Relaxed structures from a DFT study of Si on C's site in SiC (P63mc)

They can include metastable forms and reference structures, such as a clean host or a free molecule. Learned potentials proposed many of the starting structures, and made any amorphous part.

A periodic cell (C199Si201), relaxed in r2SCAN:
400
Lattice="15.3893 0 0 -7.6947 13.3275 0 0 0 20.1545" pbc="T T T"
Si 4.617 2.666 -0.002
Si 10.772 2.666 -0.001
Si -0.001 5.334 0
Si 6.156 5.331 -0.002
Si 9.232 5.331 -0.002
Si -1.539 7.997 0
Si 1.538 7.997 0
Si 7.694 7.996 -0.002
Si -3.077 10.661 0
Si -0.001 10.662 0
Si 3.075 10.661 0
Si -0.001 0 1.868
C 3.155 0.002 1.889
C 6.178 0.002 1.887
C 9.21 0.003 1.887
C 12.233 0.002 1.89
C 1.578 2.732 1.889
C 4.62 2.668 1.89
C 7.694 2.668 1.888
C 10.768 2.668 1.89
C 13.81 2.732 1.89
C -0.001 5.341 1.892
C 3.09 5.35 1.887
C 6.157 5.33 1.888
C 9.231 5.33 1.888
C 12.298 5.35 1.887
C -1.539 7.997 1.89
C 1.538 7.997 1.89
C 4.607 7.976 1.887
C 7.694 7.992 1.89
C 10.781 7.976 1.887
C 6.118 10.595 1.889
C 9.271 10.594 1.889
C -3.07 10.657 1.892
C -0.001 10.662 1.89
C 3.069 10.658 1.892
Si 3.084 1.781 2.53
Si 6.159 1.779 2.519
Si 9.229 1.779 2.52
Si 12.304 1.781 2.53
Si 4.619 4.446 2.519
Si 7.694 4.443 2.519
Si 10.769 4.446 2.52
Si -1.564 4.482 2.52
Si 1.563 4.482 2.52
Si -3.078 7.108 2.521
Si -0.001 7.114 2.521
Si 3.077 7.108 2.521
Si 6.154 7.104 2.52
Si 9.234 7.104 2.52
Si -4.596 9.733 2.52
Si 4.595 9.733 2.52
Si -1.535 9.771 2.521
Si 1.533 9.771 2.521
Si 7.694 9.766 2.53
Si -3.032 12.441 2.52
Si -0.001 12.439 2.521
Si 3.031 12.441 2.52
Si -0.001 2.018 2.605
Si -5.948 12.319 2.605
Si 5.946 12.319 2.605
C 3.075 1.776 4.427
C 6.156 1.777 4.417
C 9.232 1.777 4.417
C 12.314 1.776 4.428
C 4.617 4.444 4.417
C 7.694 4.443 4.416
C 10.772 4.444 4.417
C -1.544 4.453 4.419
C 1.543 4.453 4.419
C -3.078 7.109 4.418
C -0.001 7.111 4.417
C 3.077 7.109 4.418
C 6.155 7.108 4.417
C 9.233 7.108 4.417
C -4.611 9.764 4.42
C -1.537 9.772 4.417
C 1.536 9.773 4.417
C 4.61 9.765 4.42
C 7.694 9.777 4.428
C -3.067 12.439 4.419
C 0 12.439 4.418
C 3.066 12.439 4.42
C -0.001 1.824 4.478
C -6.116 12.416 4.478
C 6.115 12.416 4.478
Si 0 0 5.025
Si 6.16 0.001 5.044
Si 9.228 0.001 5.044
Si 4.618 2.667 5.042
Si 7.694 2.667 5.04
Si 10.771 2.667 5.042
Si -3.082 5.335 5.044
Si -0.001 5.336 5.041
Si 3.081 5.335 5.044
Si 6.156 5.331 5.04
Si 9.232 5.331 5.04
Si -4.616 7.992 5.044
Si -1.539 7.997 5.041
Si 1.538 7.997 5.041
Si 4.615 7.992 5.044
Si 7.694 7.995 5.042
Si -3.075 10.66 5.041
Si -0.001 10.662 5.041
Si 3.073 10.66 5.041
Si 3.098 0 5.068
Si 12.291 0.001 5.068
Si -1.55 2.683 5.068
Si 1.549 2.683 5.068
Si -6.146 10.645 5.068
Si 6.145 10.645 5.068
C 0 0 6.924
C 3.087 0.004 6.948
C 6.157 0.002 6.933
C 9.231 0.002 6.933
C 12.302 0.004 6.948
C 1.546 2.672 6.948
C 4.619 2.667 6.932
C 7.694 2.667 6.93
C 10.769 2.667 6.932
C 13.842 2.672 6.948
C 0 5.332 6.931
C 3.08 5.332 6.933
C 6.156 5.331 6.93
C 9.233 5.331 6.93
C 12.309 5.332 6.933
C -1.539 7.997 6.929
C 1.538 7.997 6.93
C 4.617 7.995 6.933
C 7.694 7.994 6.932
C 10.772 7.995 6.933
C -3.078 10.662 6.931
C -0.001 10.662 6.929
C 3.076 10.662 6.931
C 6.154 10.652 6.948
C 9.235 10.652 6.948
Si 1.54 0.889 7.563
Si 4.622 0.892 7.569
Si 7.694 0.89 7.562
Si 10.766 0.893 7.569
Si 13.849 0.89 7.563
Si -0.001 3.557 7.567
Si 3.083 3.558 7.569
Si 6.157 3.555 7.561
Si 9.232 3.555 7.561
Si 12.305 3.558 7.569
Si -1.54 6.22 7.56
Si 1.539 6.22 7.56
Si 4.618 6.219 7.562
Si 7.694 6.218 7.561
Si 10.771 6.219 7.562
Si -3.078 8.884 7.56
Si -0.001 8.885 7.559
Si 3.077 8.884 7.56
Si 6.156 8.879 7.569
Si 9.233 8.879 7.569
Si -4.615 11.549 7.567
Si 4.614 11.549 7.567
Si 7.694 11.55 7.563
Si -1.539 11.551 7.56
Si 1.538 11.551 7.56
C 1.538 0.889 9.457
C 4.619 0.891 9.461
C 7.694 0.89 9.456
C 10.769 0.891 9.461
C 13.85 0.889 9.457
C -0.001 3.556 9.459
C 3.081 3.556 9.461
C 6.157 3.555 9.456
C 9.232 3.555 9.456
C 12.307 3.556 9.461
C -1.54 6.22 9.455
C 1.539 6.22 9.455
C 4.617 6.219 9.456
C 7.694 6.219 9.456
C 10.771 6.219 9.456
C -3.079 8.885 9.455
C -0.001 8.885 9.455
C 3.078 8.885 9.455
C 6.156 8.882 9.461
C 9.233 8.882 9.461
C -4.616 11.55 9.459
C -1.539 11.551 9.455
C 1.538 11.551 9.455
C 4.615 11.55 9.459
C 7.694 11.551 9.457
Si -0.001 0 10.078
Si 3.079 0.001 10.078
Si 6.157 0.001 10.079
Si 9.231 0.001 10.079
Si 12.309 0.001 10.078
Si -1.541 2.667 10.078
Si 1.54 2.667 10.078
Si 4.619 2.668 10.081
Si 7.694 2.667 10.079
Si 10.769 2.668 10.081
Si -3.08 5.333 10.079
Si -0.001 5.333 10.077
Si 3.079 5.333 10.079
Si 6.156 5.331 10.079
Si 9.232 5.331 10.079
Si -4.617 7.995 10.079
Si -1.539 7.997 10.077
Si 1.538 7.997 10.077
Si 4.616 7.995 10.079
Si 7.694 7.994 10.081
Si -6.156 10.661 10.078
Si -3.077 10.661 10.077
Si -0.001 10.662 10.077
Si 3.076 10.662 10.078
Si 6.155 10.661 10.078
C -0.001 0 11.964
C 3.079 0 11.965
C 6.157 0 11.966
C 9.231 0 11.966
C 12.31 0.001 11.965
C -1.54 2.667 11.965
C 1.539 2.667 11.965
C 4.618 2.667 11.968
C 7.694 2.666 11.967
C 10.77 2.667 11.968
C -3.079 5.333 11.966
C -0.001 5.333 11.964
C 3.078 5.333 11.966
C 6.156 5.331 11.967
C 9.233 5.331 11.967
C -4.617 7.995 11.966
C -1.539 7.997 11.966
C 1.538 7.997 11.966
C 4.615 7.996 11.966
C 7.694 7.995 11.968
C -6.156 10.661 11.965
C -3.077 10.661 11.964
C -0.001 10.662 11.966
C 3.076 10.661 11.964
C 6.155 10.661 11.965
Si -0.001 1.778 12.591
Si 3.079 1.778 12.593
Si 6.156 1.777 12.597
Si 9.232 1.777 12.597
Si 12.31 1.778 12.593
Si -1.54 4.446 12.593
Si 1.538 4.446 12.593
Si 4.617 4.444 12.597
Si 7.694 4.443 12.597
Si 10.772 4.444 12.597
Si -3.078 7.109 12.597
Si -0.001 7.109 12.596
Si 3.077 7.109 12.597
Si 6.155 7.108 12.597
Si 9.234 7.108 12.597
Si -4.615 9.772 12.593
Si -1.539 9.773 12.596
Si 1.538 9.773 12.596
Si 4.614 9.773 12.593
Si 7.694 9.772 12.593
Si -6.156 12.439 12.591
Si -3.076 12.438 12.592
Si 0 12.439 12.597
Si 3.075 12.438 12.593
Si 6.155 12.439 12.591
C -0.001 1.779 14.484
C 3.078 1.778 14.486
C 6.156 1.777 14.492
C 9.232 1.777 14.492
C 12.31 1.778 14.486
C -1.539 4.448 14.485
C 1.538 4.448 14.485
C 4.616 4.444 14.492
C 7.694 4.443 14.492
C 10.772 4.444 14.492
C -3.077 7.109 14.491
C -0.001 7.11 14.491
C 3.076 7.109 14.491
C 6.155 7.108 14.492
C 9.234 7.108 14.492
C -4.613 9.771 14.485
C -1.538 9.773 14.491
C 1.537 9.773 14.491
C 4.612 9.772 14.485
C 7.694 9.773 14.486
C -6.155 12.438 14.484
C -3.074 12.437 14.485
C -0.001 12.438 14.491
C 3.073 12.437 14.485
C 6.154 12.439 14.484
Si -0.001 0 15.102
Si 6.156 -0.001 15.113
Si 9.232 -0.001 15.113
Si -1.54 2.673 15.1
Si 1.539 2.672 15.1
Si 4.617 2.666 15.113
Si 7.694 2.666 15.115
Si 10.772 2.666 15.113
Si -3.078 5.333 15.113
Si -0.001 5.334 15.112
Si 3.077 5.333 15.113
Si 6.155 5.332 15.115
Si 9.233 5.332 15.115
Si -4.616 7.997 15.113
Si -1.539 7.997 15.115
Si 1.538 7.997 15.115
Si 4.615 7.997 15.113
Si 7.694 7.997 15.112
Si -6.151 10.659 15.1
Si -3.077 10.661 15.112
Si -0.001 10.662 15.115
Si 3.075 10.661 15.112
Si 6.15 10.659 15.1
Si -4.612 13.325 15.1
Si 4.61 13.325 15.1
C -0.001 0 16.993
C 6.157 -0.001 17.002
C 9.231 -0.001 17.002
C -1.541 2.679 16.982
C 1.54 2.679 16.982
C 4.617 2.666 17.001
C 7.694 2.666 17.003
C 10.771 2.666 17.001
C -3.079 5.334 17.002
C -0.001 5.333 17.002
C 3.077 5.334 17.002
C 6.156 5.331 17.003
C 9.233 5.331 17.003
C -4.616 7.996 17.001
C -1.539 7.997 17.004
C 1.538 7.997 17.005
C 4.614 7.996 17.002
C 7.694 7.996 17.001
C -6.146 10.654 16.982
C -3.077 10.661 17.002
C -0.001 10.662 17.004
C 3.076 10.661 17.002
C 6.145 10.655 16.982
C -4.606 13.323 16.982
C 4.604 13.323 16.982
Si 1.564 0.904 17.586
Si 4.62 0.889 17.63
Si 7.694 0.889 17.632
Si 10.768 0.889 17.63
Si 13.824 0.904 17.586
Si -0.001 3.556 17.626
Si 3.079 3.558 17.63
Si 6.155 3.555 17.634
Si 9.233 3.555 17.634
Si 12.309 3.558 17.63
Si -1.54 6.221 17.634
Si 1.538 6.221 17.634
Si 4.617 6.22 17.632
Si 7.694 6.22 17.634
Si 10.772 6.22 17.632
Si -3.078 8.885 17.634
Si -0.001 8.885 17.636
Si 3.077 8.885 17.634
Si 6.153 8.882 17.63
Si 9.235 8.882 17.629
Si 7.694 11.521 17.586
Si -4.616 11.55 17.625
Si -1.539 11.551 17.634
Si 1.538 11.551 17.634
Si 4.615 11.55 17.625
C 1.579 0.912 19.46
C 4.622 0.889 19.526
C 7.694 0.891 19.526
C 10.766 0.889 19.526
C 13.81 0.912 19.46
C -0.001 3.555 19.526
C 3.08 3.56 19.526
C 6.156 3.555 19.529
C 9.233 3.555 19.529
C 12.308 3.56 19.526
C -1.54 6.221 19.53
C 1.539 6.221 19.53
C 4.618 6.219 19.526
C 7.694 6.219 19.529
C 10.77 6.219 19.526
C -3.078 8.885 19.53
C -0.001 8.885 19.532
C 3.077 8.885 19.53
C 6.153 8.88 19.526
C 9.236 8.88 19.526
C 7.694 11.504 19.46
C -4.617 11.55 19.526
C -1.539 11.551 19.53
C 1.537 11.551 19.53
C 4.616 11.55 19.526
Si -0.001 0 19.874
Si 3.085 -0.001 20.147
Si 12.303 0 20.147
Si -1.543 2.673 20.147
Si 1.541 2.673 20.147
Si -6.152 10.656 20.147
Si 6.151 10.656 20.147
Si 6.16 0.001 20.152
Si 9.228 0.001 20.152
Si 7.694 2.667 20.152
Si -3.082 5.335 20.152
Si 3.081 5.335 20.152
Si 4.615 7.992 20.152
Si 10.773 7.992 20.152
